Relaxed surfaces of Th2BaSrCs2Rb2O8 (P2)

Miller indices refer to the conventional cell with roughly a = 6.5 Å, b = 7.6 Å, c = 7.0 Å, beta = 108.1°. A slab's termination, or an adsorbate's site, needn't be the most stable one. Unless it was free, the lattice is the bulk crystal's, which may come from another functional.

A (001) slab (2 Ba, 4 Cs, 16 O, 4 Rb, 2 Sr and 4 Th atoms), relaxed in r2SCAN with the first 12 atoms held:
32
Lattice="6.5305 0 0 0 7.5965 0 0 0 29.962" pbc="T T F"
O 4.462 0.099 12.739
O 1.217 1.708 12.736
O 4.113 3.603 12.863
O 0.964 5.919 12.853
Cs 5.501 1.954 14.981
Rb 2.236 3.84 14.981
Rb 5.501 5.727 14.981
Cs 2.236 7.556 14.981
O 0.358 3.603 17.099
O 3.507 5.919 17.109
O 0.009 0.099 17.223
O 3.255 1.708 17.226
Cs 1.089 1.654 8.396
Rb 4.527 4.105 8.683
O 2.437 3.471 10.221
O 5.382 1.764 10.402
O 2.048 0.15 10.465
O 5.469 5.854 10.451
Th 3.285 1.857 11.59
Sr 3.233 5.696 11.566
Th 6.506 7.539 11.556
Ba 0.044 3.815 11.667
Sr 1.194 5.677 18.287
Th 1.236 1.92 18.401
Ba 4.534 3.811 18.447
Th 4.457 7.59 18.37
O 2.331 0.03 19.542
O 5.726 1.647 19.511
O 2.123 3.683 19.532
O 5.373 6.026 19.74
Rb 3.168 5.42 21.274
Cs 0.156 0.157 21.567

A (10-1) slab (2 Ba, 4 Cs, 16 O, 4 Rb, 2 Sr and 4 Th atoms), relaxed in r2SCAN with the first 16 atoms held:
32
Lattice="7.5965 0 0 0 8.1308 0 0 0 25.3102" pbc="T T F"
O 7.498 7.957 10.936
Rb 1.869 2.27 11.301
Cs 5.643 2.27 11.301
O 3.994 4.802 11.307
Sr 1.93 6.335 11.301
Th 5.71 6.335 11.301
O 3.994 7.868 11.295
O 7.498 4.713 11.666
O 5.889 6.169 13.644
O 1.678 6.128 13.92
Cs 0.04 0.474 14.028
Rb 3.756 0.474 14.028
Th 0.029 4.54 14.028
Ba 3.768 4.54 14.028
O 1.678 2.951 14.136
O 5.889 2.91 14.412
Cs 7.574 4.004 8.15
O 6.031 1.495 8.426
Ba 3.811 0.156 8.624
Rb 3.71 4.416 8.553
O 1.64 1.574 8.664
Th 0.048 8.125 8.691
O 1.753 6.586 8.764
O 5.862 6.503 8.97
O 7.518 4.371 16.371
O 4.05 1.207 16.642
Sr 1.92 2.611 16.603
Th 5.703 2.732 16.667
O 3.947 4.231 16.699
Rb 1.967 6.474 16.819
O 7.39 1.305 16.94
Cs 5.745 6.873 17.195

A (001) slab (3 Ba, 6 Cs, 24 O, 6 Rb, 3 Sr and 6 Th atoms), relaxed in r2SCAN with the first 20 atoms held:
48
Lattice="6.5305 0 0 0 7.5965 0 0 0 36.7529" pbc="T T F"
Cs 5.501 1.954 14.981
Rb 2.236 3.84 14.981
Rb 5.501 5.727 14.981
Cs 2.236 7.556 14.981
O 0.358 3.603 17.099
O 3.507 5.919 17.109
O 0.009 0.099 17.223
O 3.255 1.708 17.226
Th 1.206 1.887 18.376
Ba 4.471 3.828 18.376
Sr 1.206 5.666 18.376
Th 4.471 7.568 18.376
O 2.403 0.099 19.53
O 5.688 1.708 19.527
O 5.435 5.919 19.644
O 2.054 3.603 19.654
Cs 3.442 1.954 21.772
Rb 0.176 3.84 21.772
Rb 3.442 5.727 21.772
Cs 0.176 7.556 21.772
Cs 1.074 1.657 8.392
Rb 4.522 4.109 8.691
O 2.419 3.465 10.216
O 5.386 1.768 10.409
O 2.044 0.149 10.455
O 5.472 5.842 10.464
Th 3.281 1.852 11.581
Sr 3.23 5.696 11.563
Th 6.507 7.538 11.559
Ba 0.047 3.813 11.684
O 4.458 0.1 12.735
O 1.225 1.677 12.755
O 4.088 3.61 12.836
O 0.973 5.937 12.866
O 4.804 3.592 23.866
O 1.461 5.901 23.926
O 4.458 0.1 23.988
O 1.206 1.736 24.037
Sr 5.656 5.678 25.066
Th 5.701 1.925 25.18
Th 2.395 7.594 25.164
Ba 2.474 3.813 25.26
O 0.257 0.034 26.319
O 3.672 1.643 26.304
O 0.041 3.689 26.313
O 3.313 6.038 26.542
Rb 1.088 5.431 28.058
Cs 4.632 0.165 28.36
